Relaxed structures: amorphous Ge31Te57Se12

A learned potential made each cell by melting and quenching, and DFT then relaxed it at 0 K.

A cell of the glass, with its volume free (31 Ge, 12 Se and 57 Te atoms), relaxed in r2SCAN+rVV10:
100
Lattice="14.9945 0 0 0 14.9945 0 0 0 14.9945" pbc="T T T"
Ge 3.511 0.206 0.257
Te 14.32 4.138 0.843
Te 0.7 6.533 0.765
Se 13.049 0.988 0.942
Ge 11.854 5.023 0.994
Te 7.111 13.191 1.119
Te 8.401 9.316 1.297
Te 5.522 1.581 1.364
Ge 13.383 13.656 1.397
Te 11.01 12.461 1.546
Se 2.98 13.243 1.499
Ge 10.802 1.266 1.739
Te 8.091 4.389 1.887
Ge 3.176 3.009 2.094
Te 11.687 7.375 2.068
Se 14.751 9.954 2.051
Ge 6.694 10.969 2.343
Ge 5.827 7.311 2.358
Te 4.305 9.761 2.389
Ge 10.512 3.602 2.492
Ge 14.243 7.699 2.62
Ge 6.113 14.63 3.08
Te 10.472 14.414 3.54
Ge 3.72 14.107 3.63
Te 2.192 1.192 3.844
Te 4.344 5.635 3.836
Te 14.465 13.434 3.764
Ge 13.798 10.94 3.977
Te 0.51 4.237 4.088
Te 11.228 10.261 4.111
Te 7.981 7.452 4.502
Te 7.821 0.757 4.717
Se 6.931 11.449 4.664
Te 11.128 4.126 4.934
Ge 4.698 10.579 4.883
Te 13.386 2.539 4.951
Te 0.123 7.327 5.091
Te 3.011 12.465 5.495
Ge 5.748 6.797 5.732
Te 5.854 2.301 5.943
Te 11.629 8.238 6.122
Te 0.011 10.038 6.11
Te 2.258 3.596 6.251
Te 4.304 8.811 6.689
Ge 9.107 7.876 6.803
Te 0.972 0.627 7.148
Te 12.041 0.804 7.347
Se 7.927 9.713 7.69
Te 11.196 12.075 7.656
Te 13.043 5.153 7.794
Te 6.519 13.508 7.878
Te 2.249 5.63 8.096
Te 6.222 5.578 8.061
Ge 6.286 1.076 8.201
Te 9.032 5.647 8.167
Ge 12.754 9.87 8.182
Te 14.898 13.247 8.201
Ge 9.704 14.839 8.308
Se 8.424 2.063 8.888
Ge 12.996 2.688 8.861
Ge 9.552 10.74 9.147
Te 0.491 2.069 9.481
Ge 14.955 5.653 9.474
Te 4.345 2.019 9.63
Te 3.554 11.04 9.713
Te 0.233 8.27 9.812
Se 10.823 8.798 10.026
Te 1.866 13.233 10.164
Ge 5.711 12.951 10.384
Ge 7.583 8.382 10.57
Te 4.929 7.706 10.817
Te 10.326 14.238 10.928
Te 11.745 3.288 11.015
Te 14.061 11.18 11.019
Te 7.764 11.203 11.132
Ge 8.963 1.666 11.375
Te 14.512 4.371 11.797
Ge 12.163 9.654 11.905
Se 7.12 0.057 11.97
Ge 5.051 1.195 11.98
Ge 3.905 9.735 12.039
Te 12.629 0.283 12.05
Ge 0.564 7.864 12.377
Te 7.255 4.218 12.461
Te 2 5.707 12.548
Se 8.56 7.929 12.834
Ge 13.082 12.808 12.883
Te 3.65 14.166 12.897
Te 4.789 3.388 13.426
Te 13.176 7.838 13.47
Te 10.944 11.334 13.525
Te 1.844 9.763 13.611
Te 5.642 10.932 13.62
Se 10.738 4.88 13.864
Ge 6.869 8.652 14.252
Ge 8.802 3.604 14.498
Se 14.75 12.828 14.649
Te 9.198 0.981 14.676
Te 5.054 6.865 14.854
Se 2.067 2.066 14.988

A cell of the glass, with its volume free (31 Ge, 12 Se and 57 Te atoms), relaxed in r2SCAN+rVV10:
100
Lattice="14.9608 0 0 0 14.9608 0 0 0 14.9608" pbc="T T T"
Ge 1.633 8.578 0.092
Te 14.571 2.409 0.164
Ge 6.413 5.741 0.649
Te 6.838 1.288 0.735
Ge 11.033 11.839 0.77
Ge 7.805 3.702 0.907
Te 8.402 7.361 1.068
Te 0.581 6.473 1.381
Te 4.108 8.813 1.407
Te 0.19 10.848 1.508
Te 4.096 13.619 1.926
Ge 2.542 0.708 2.087
Te 9.328 13.389 2.233
Ge 12.662 10.661 2.288
Te 4.701 6.365 2.505
Ge 14.159 1.628 2.642
Te 3.375 3.022 2.989
Te 11.851 6.269 2.967
Te 6.964 11.605 3.005
Se 0.569 14.702 2.992
Se 11.879 1.176 3.061
Se 8.792 3.645 3.068
Ge 9.249 5.979 3.115
Ge 11.972 8.767 3.726
Te 1.661 6.787 3.918
Se 12.717 12.257 4.143
Ge 5.518 13.51 4.109
Te 9.591 9.653 4.235
Ge 10.37 12.168 4.341
Te 4.443 10.225 4.377
Se 14.699 3.172 4.464
Se 6.811 0.469 4.567
Ge 11.765 2.797 4.948
Te 1.411 9.989 4.959
Ge 1.999 2.747 5.184
Te 7.998 6.734 5.265
Se 5.58 3.898 5.512
Te 14.417 6.452 5.584
Te 0.87 12.543 5.809
Te 13.488 9.04 5.903
Te 2.954 0.444 6.057
Ge 5.346 1.586 6.138
Te 9.278 2.292 6.254
Te 4.899 12.301 6.324
Ge 7.689 4.426 6.525
Te 9.258 13.161 6.479
Te 4.779 8.015 6.777
Te 2.349 4.501 7.079
Te 11.526 5.569 7.149
Te 12.772 1.571 7.313
Ge 2.428 8.594 7.94
Ge 9.426 7.383 7.975
Te 11.449 12.244 7.956
Ge 10.7 3.057 8.433
Ge 14.934 4.072 8.385
Ge 0.84 12.191 8.37
Te 6.338 1.661 8.528
Te 7.078 9.804 8.486
Ge 7.481 14.111 8.927
Ge 11.807 14.635 8.949
Te 7.915 5.271 8.968
Te 0.809 14.697 9.164
Te 2.94 10.947 9.342
Se 14.072 10.912 9.273
Te 14.76 6.711 9.398
Te 4.24 6.877 9.366
Ge 12.148 6.19 9.612
Te 3.65 2.83 9.91
Te 9.666 0.642 10.092
Te 10.796 8.221 10.366
Te 8.591 11.209 10.425
Ge 6.077 8.461 10.488
Se 5.604 13.788 10.526
Te 13.612 14.553 10.831
Te 0.989 3.175 10.888
Te 11.887 4.012 11.045
Ge 0.836 10.11 11.068
Ge 0.461 5.654 11.747
Ge 6.374 11.836 11.656
Te 7.009 2.648 11.832
Se 4.899 9.969 11.942
Te 7.88 7.166 11.955
Ge 4.451 2.158 12.337
Te 2.275 7.209 12.61
Se 1.189 12.038 12.658
Se 13.628 9.313 12.973
Te 9.013 13.695 13.029
Te 3.219 14.899 12.999
Te 13.209 5.455 13.085
Te 5.49 6.284 13.239
Ge 8.274 1.163 13.548
Te 10.679 1.995 14.022
Ge 14.357 11.358 14.016
Te 3.424 3.703 14.203
Te 9.708 10.211 14.188
Te 6.887 12.362 14.157
Te 12.615 13.309 14.25
Te 9.785 4.597 14.357
Te 11.855 8.541 14.689
Ge 2.084 1.527 14.784

A cell of the glass, with its volume free (31 Ge, 12 Se and 57 Te atoms), relaxed in r2SCAN+rVV10:
100
Lattice="14.8769 0 0 0 14.8769 0 0 0 14.8769" pbc="T T T"
Te 11.493 6.248 0.28
Te 12.834 2.422 0.516
Te 6.855 8.22 0.705
Te 2.721 6.229 0.776
Ge 1.212 13.598 0.839
Te 0.624 2.855 0.892
Te 10.358 10.972 1.182
Se 6.772 12.069 1.157
Ge 12.904 11.391 1.363
Te 4.056 3.007 2.117
Te 14.227 9.285 2.171
Te 13.84 13.733 2.239
Te 3.359 13.698 2.328
Ge 6.136 10.166 2.401
Te 9.28 3.872 2.522
Te 6.117 1.26 2.708
Te 3.58 9.874 2.905
Ge 3.709 7.211 3.005
Te 13.532 4.799 3.182
Te 9.021 14.153 3.165
Te 6.204 6.457 3.31
Te 10.326 7.688 3.384
Ge 9.635 11.653 3.564
Ge 11.027 5.178 4.008
Ge 12.522 9.007 4.123
Ge 7.495 2.932 4.225
Te 0.851 1.856 4.335
Te 7.72 10.122 4.543
Ge 2.2 14.433 4.588
Te 12.027 1.108 4.771
Te 2.381 6.031 4.984
Te 0.802 12.249 5.003
Te 11.78 11.374 5.052
Ge 14.592 6.031 5.203
Te 5.891 12.895 5.332
Te 5.866 4.581 5.417
Ge 9.712 0.211 5.501
Ge 8.89 6.984 5.785
Se 13.585 8.047 6.043
Se 8.139 1.821 6.217
Se 10.559 5.072 6.279
Te 5.045 8.656 6.293
Te 4.149 14.853 6.258
Ge 2.265 8.685 6.486
Ge 0.3 2.513 6.837
Ge 4.734 11.179 6.948
Ge 12.981 1.406 7.154
Se 14.806 4.855 7.273
Se 9.745 8.784 7.291
Te 2.152 11.679 7.359
Te 9.712 13.287 7.389
Se 13.565 14.124 7.972
Se 11.164 2.291 8.416
Te 5.467 2.794 8.449
Te 2.122 1.607 8.502
Te 8.075 5.148 8.558
Te 3.812 5.154 8.713
Te 7.401 14.158 8.701
Te 13.824 10.302 8.844
Ge 9.52 7.263 9.105
Te 2.289 7.916 9.11
Ge 5.105 8.217 9.075
Ge 0.207 0.171 9.532
Te 5.388 10.999 9.512
Ge 8.238 10.925 9.564
Se 11.729 6.607 9.783
Te 4.339 14.542 10.276
Te 8.297 1.23 10.464
Te 11.65 10.588 10.463
Te 1.095 10.76 10.546
Ge 11.929 1.813 10.607
Se 14.243 2.139 10.739
Te 8.08 8.556 10.887
Ge 5.583 1.891 11.139
Ge 4.687 5.335 11.145
Se 11.691 14.27 11.091
Te 7.3 4.938 11.277
Te 0.672 13.39 11.472
Ge 11.871 8.17 11.553
Te 10.5 3.371 12.118
Te 14.442 5.229 12.232
Te 4.084 7.671 12.18
Te 8.501 11.96 12.156
Ge 9.473 14.377 12.163
Te 3.236 3.487 12.416
Te 14.169 7.886 12.788
Ge 3.811 14.156 12.84
Te 9.935 7.675 13.282
Te 4.019 11.476 13.292
Ge 12.569 14.454 13.586
Ge 12.405 4.349 13.657
Te 13.066 11.491 13.662
Te 6.001 0.48 13.935
Ge 6.573 10.732 13.941
Te 1.7 0.779 14.082
Te 1.14 11.402 14.217
Te 6.659 4.651 14.33
Ge 4.978 6.704 14.439
Se 10.186 14.766 14.368
Ge 4.77 2.758 14.46

A cell of the glass, with its volume free (31 Ge, 12 Se and 57 Te atoms), relaxed in r2SCAN+rVV10:
100
Lattice="14.9861 0 0 0 14.9861 0 0 0 14.9861" pbc="T T T"
Te 0.418 10.778 0.189
Se 3.722 13.405 0.225
Te 6.069 1.71 0.548
Ge 11.94 12.832 0.631
Ge 14.049 0.87 0.698
Te 7.515 12.266 0.705
Te 5.513 4.687 1.099
Te 4.291 7.334 1.217
Ge 5.78 14.156 1.239
Te 1.21 6.693 1.332
Te 3.662 10.188 1.262
Te 13.323 6.256 1.496
Ge 7.807 5.686 1.73
Te 2.902 1.874 1.933
Se 13.537 13.93 2.008
Te 11.048 10.911 2.142
Se 9.298 3.937 2.247
Te 0.23 2.578 2.296
Te 6.105 10.633 2.433
Ge 0.166 10.705 2.844
Ge 7.509 2.438 2.944
Te 9.399 0.566 3.591
Te 2.305 12.127 3.567
Te 0.89 8.342 3.725
Te 7.611 7.379 3.766
Te 5.147 14.408 3.799
Ge 12.895 11.042 3.977
Te 12.106 3.582 4.454
Te 14.093 5.633 4.541
Te 1.024 14.326 4.608
Ge 7.555 14.009 4.655
Te 3.472 5.573 4.932
Te 8.3 11.565 4.878
Te 12.801 0.907 4.999
Te 12.23 8.831 5.229
Te 6.829 3.391 5.541
Se 4.392 9.494 5.563
Ge 7.839 5.826 5.838
Te 12.696 12.844 5.895
Ge 9.122 1.926 6.098
Se 1.338 2.414 6.195
Ge 4.398 7.34 6.618
Ge 10.203 12.222 6.572
Se 7.551 0.064 6.856
Ge 2.048 4.558 6.879
Te 10.264 5.935 6.857
Ge 11.839 2.433 7.015
Ge 1.555 13.898 7.115
Te 14.867 6.007 7.265
Te 10.581 9.723 7.375
Se 3.786 14.728 7.405
Se 6.546 6.818 7.571
Ge 14.428 2.137 7.746
Ge 3.622 10.274 7.69
Te 1.301 11.419 7.837
Ge 8.939 13.468 8.387
Se 14.886 14.82 8.54
Te 11.179 14.848 8.75
Te 3.051 7.963 8.82
Te 5.714 11.392 8.832
Te 3.768 4.306 8.904
Te 8.05 3.202 9.251
Ge 9.787 5.172 9.308
Te 12.876 8.542 9.297
Ge 4.523 13.652 9.383
Te 2.561 2.138 10.116
Ge 0.748 5.737 10.066
Se 11.622 3.914 10.224
Te 6.408 0.245 10.286
Te 14.961 3.091 10.4
Te 9.464 10.958 10.384
Ge 5.909 8.723 10.639
Se 9.363 7.024 10.78
Ge 9.839 2.544 11.099
Ge 11.848 10.143 11.138
Se 13.773 6.859 11.197
Te 2.667 13.524 11.242
Te 1.593 9.608 11.388
Te 10.694 0.112 11.466
Te 13.339 12.296 11.541
Te 5.73 6.217 12.208
Te 2.175 5.744 12.438
Te 7.797 9.783 12.376
Te 6.847 13.567 12.443
Te 4.164 9.917 12.451
Ge 8.31 5.981 12.697
Te 4.469 1.922 13.043
Ge 0.399 7.789 13.057
Ge 4.394 14.186 13.091
Te 8.981 3.541 13.348
Te 11.838 9.173 13.55
Te 0.571 0.317 13.628
Ge 5.683 8.219 14.028
Ge 13.143 11.402 13.991
Te 13.42 4.609 14.173
Ge 2.19 2.229 14.443
Ge 1.112 4.512 14.55
Te 10.169 14.542 14.844
Te 11.85 2.037 14.878
Te 8.869 7.298 14.951

A cell of the glass, with its volume free (31 Ge, 12 Se and 57 Te atoms), relaxed in r2SCAN+rVV10:
100
Lattice="14.8234 0 0 0 14.8234 0 0 0 14.8234" pbc="T T T"
Ge 2.959 13.091 0.227
Ge 7.211 11.535 0.256
Te 12.209 12.661 0.326
Se 13.299 8.849 0.416
Se 0.921 0.161 0.673
Te 5.302 4.768 0.717
Te 14.768 5.077 0.937
Te 2.264 7.787 1.156
Ge 9.623 3.822 1.333
Se 8.966 6.092 1.341
Ge 4.338 9.364 1.511
Te 4.881 14.472 1.642
Te 7.701 2.072 1.776
Se 6.343 8.03 1.796
Ge 13.052 6.889 1.852
Ge 14.132 13.617 1.865
Te 9.576 0.071 2.062
Ge 13.543 2.208 2.067
Te 10.34 9.599 2.081
Ge 2.579 1.258 2.352
Se 6.977 11.977 2.603
Te 0.222 11.395 2.812
Ge 10.716 6.634 2.946
Te 11.425 3.76 3.215
Se 13.15 0.108 3.545
Te 0.675 3.373 3.602
Ge 8.493 10.493 3.729
Te 4.045 10.434 3.894
Ge 5.913 7.31 4.04
Te 14.301 7.428 4.144
Te 3.728 4.334 4.491
Te 3.401 7.761 4.493
Ge 9.11 14.387 4.57
Te 6.502 4.852 4.65
Te 2.727 14.402 4.745
Te 12.647 9.532 4.794
Ge 0.884 12.563 5.036
Ge 9.317 6.756 5.404
Te 9.926 11.988 5.379
Te 6.633 14.274 5.471
Te 7.395 8.881 5.585
Te 10.224 1.559 5.779
Te 0.701 1.936 6.159
Te 1.755 10.502 6.406
Te 11.348 7.91 6.742
Te 13.801 13.361 6.689
Te 13.223 3.621 6.794
Ge 6.644 1.845 6.877
Te 2.711 3.999 7.115
Te 9.154 4.902 7.378
Te 5.465 11.526 7.435
Ge 3.366 13.267 7.535
Ge 7.896 13.041 7.769
Te 8.936 1.127 8.186
Ge 0.211 11.577 8.195
Te 3.317 6.675 8.455
Te 4.677 0.738 8.609
Te 9.54 9.332 8.73
Se 13.716 9.697 8.824
Te 14.114 5.063 8.919
Te 5.947 7.435 8.91
Te 11.196 13.092 8.867
Te 1.064 1.303 9.166
Te 6.526 4.066 9.364
Ge 5.54 9.942 9.526
Ge 11.666 10.642 9.634
Te 10.476 5.452 9.793
Te 2.138 12.456 9.991
Te 6.798 14.501 10.134
Ge 14.081 2.79 10.213
Se 11.8 2.077 10.269
Te 3.184 10.005 10.735
Te 7.703 10.484 10.934
Ge 2.562 5.498 10.996
Ge 8.374 4.691 11.102
Te 9.827 13.504 11.309
Te 4.792 3.396 11.521
Te 14.121 13.816 11.53
Ge 11.875 0.298 11.844
Te 0.205 7.304 11.894
Ge 5.662 12.813 12.011
Te 11.711 10.081 12.158
Se 8.653 2.747 12.454
Te 0.336 2.984 12.542
Se 7.596 6.47 12.477
Se 3.802 7.057 12.465
Te 3.522 14.485 12.712
Ge 5.489 5.491 13.005
Te 11.531 5.68 12.961
Ge 13.457 11.812 13.033
Ge 14.085 5.227 13.233
Se 0.875 10.998 13.394
Te 7.564 13.769 13.737
Ge 10.468 3.43 13.857
Te 4.895 10.665 14.128
Ge 5.324 1.171 14.205
Ge 0.594 8.734 14.172
Te 11.736 1.214 14.284
Te 8.835 9.586 14.56
Te 3.29 3.038 14.773

A cell of the glass, with its volume free (31 Ge, 12 Se and 57 Te atoms), relaxed in r2SCAN+rVV10:
100
Lattice="14.9507 0 0 0 14.9507 0 0 0 14.9507" pbc="T T T"
Te 6.209 4.735 0.018
Te 3.914 8.132 0.047
Te 12.341 7.871 0.081
Ge 2.73 10.571 0.218
Ge 7.894 12.863 0.631
Te 0.055 2.702 0.822
Te 6.617 9.303 0.785
Ge 13.829 5.827 0.871
Te 10.918 5.263 0.952
Ge 0.175 0.044 1.131
Te 10.05 2.453 1.592
Ge 4.596 3.413 1.616
Se 6.448 14.508 1.565
Te 9.647 11.436 1.836
Te 2.576 14.185 1.838
Te 6.836 6.26 2.273
Te 12.878 10.233 2.279
Te 2.638 4.939 2.548
Ge 4.242 6.984 2.475
Te 2.268 11.567 2.628
Te 13.164 14.71 2.941
Te 0.265 8.848 3.132
Ge 7.894 9.939 3.247
Te 14.054 6.406 3.516
Te 5.407 2.216 3.802
Se 6.288 11.768 3.961
Te 9.035 14.841 4.124
Te 13.358 12.216 4.275
Te 12.046 3.382 4.407
Te 7.476 4.075 4.442
Te 3.876 8.593 4.395
Te 1.472 2.015 4.483
Te 9.57 6.623 4.836
Ge 13.767 1.335 5.18
Te 6.734 7.647 5.285
Ge 7.947 12.806 5.273
Te 9.674 10.866 5.827
Te 11.044 14.659 6.107
Te 1.143 14.169 6.332
Te 1.756 5.897 6.408
Te 3.674 11.576 6.379
Ge 10.868 2.318 6.466
Ge 2.185 3.324 6.625
Te 11.627 7.204 6.564
Ge 4.01 14.369 6.614
Ge 7.612 9.63 6.805
Te 8.338 2.771 6.853
Te 14.581 9.92 7.026
Te 4.69 2.832 7.235
Se 6.976 13.429 7.401
Ge 8.415 5.516 7.745
Ge 5.956 11.285 7.693
Ge 1.295 11.851 7.658
Te 4.371 7.389 8.144
Te 13.044 0.084 8.541
Se 0.901 2.661 8.573
Te 12.081 2.967 8.704
Te 10.987 5.679 8.812
Te 0.381 6.389 8.768
Ge 0.796 0.017 8.99
Te 8.461 8.455 8.97
Se 3.911 14.279 9.136
Ge 4.42 1.615 9.53
Ge 14.178 10.097 9.639
Te 11.714 10.95 9.689
Te 6.851 4.814 9.858
Ge 6.006 8.554 9.886
Ge 2.629 6.894 10.005
Se 5.456 10.923 9.953
Te 0.922 12.022 10.269
Se 9.943 14.123 10.45
Ge 2.442 2.787 10.474
Ge 12.37 13.654 10.741
Te 6.682 1.987 10.811
Te 13.834 8.03 11.321
Se 2.706 8.872 11.322
Te 3.166 4.947 11.67
Se 1.098 1.426 11.911
Se 6.195 7.864 12.144
Te 9.999 6.964 12.229
Te 9.794 2.759 12.298
Ge 7.588 5.783 12.293
Ge 9.631 12.726 12.321
Te 6.335 14.312 12.252
Se 13.393 4.635 12.386
Te 8.15 10.604 12.388
Te 11.787 11.046 12.47
Ge 0.961 8.365 12.869
Te 12.511 0.729 13.11
Ge 14.327 2.592 13.219
Ge 11.074 4.842 13.281
Te 4.077 12.185 13.578
Te 14.289 13.682 13.998
Se 0.562 10.337 14.157
Ge 6.485 11.396 14.191
Ge 6.291 0.782 14.431
Ge 8.659 1.795 14.474
Te 9.841 14.271 14.524
Te 3.87 1.824 14.591
Te 1.453 6.495 14.634
